Relaxed surfaces of Mo2S3 (P-1)

Miller indices refer to the conventional cell with roughly a = 6.1 Å, b = 6.4 Å, c = 8.6 Å, alpha = 90.0°, beta = 102.4°, gamma = 90.0°. A slab's termination, or an adsorbate's site, needn't be the most stable one. Unless it was free, the lattice is the bulk crystal's, which may come from another functional.

A (10-1) slab (16 Mo and 24 S atoms), relaxed in r2SCAN+rVV10:
40
Lattice="6.4028 0 0 -0.0129 9.4611 0 0 0 23.5573" pbc="T T F"
S 3.961 2.822 7.298
S 2.271 5.744 7.307
S 0.767 2.619 7.426
S 5.584 5.891 7.419
S 5.523 9.187 7.854
S 2.391 9.368 7.898
Mo 3.792 7.5 8.109
Mo 0.903 7.564 8.162
Mo 0.866 4.453 8.853
Mo 3.839 4.539 8.904
Mo 2.504 2.152 9.038
Mo 5.44 2.21 9.043
Mo 5.431 8.542 10.157
Mo 2.515 8.592 10.186
S 3.938 6.715 10.268
S 0.785 6.9 10.344
S 5.565 4.034 10.471
S 2.352 3.89 10.581
S 0.788 0.91 10.69
S 4.019 1.026 10.738
S 2.371 8.435 12.819
S 5.602 8.551 12.867
S 4.038 5.572 12.976
S 0.825 5.427 13.086
S 5.605 2.562 13.213
S 2.452 2.746 13.289
Mo 0.959 0.919 13.401
Mo 3.874 0.869 13.371
Mo 0.95 7.251 14.514
Mo 3.886 7.309 14.519
Mo 2.551 4.922 14.653
Mo 5.524 5.008 14.704
Mo 5.487 1.897 15.396
Mo 2.598 1.961 15.448
S 3.999 0.093 15.66
S 0.867 0.274 15.703
S 0.806 3.57 16.139
S 5.622 6.842 16.131
S 4.119 3.717 16.25
S 2.429 6.639 16.259
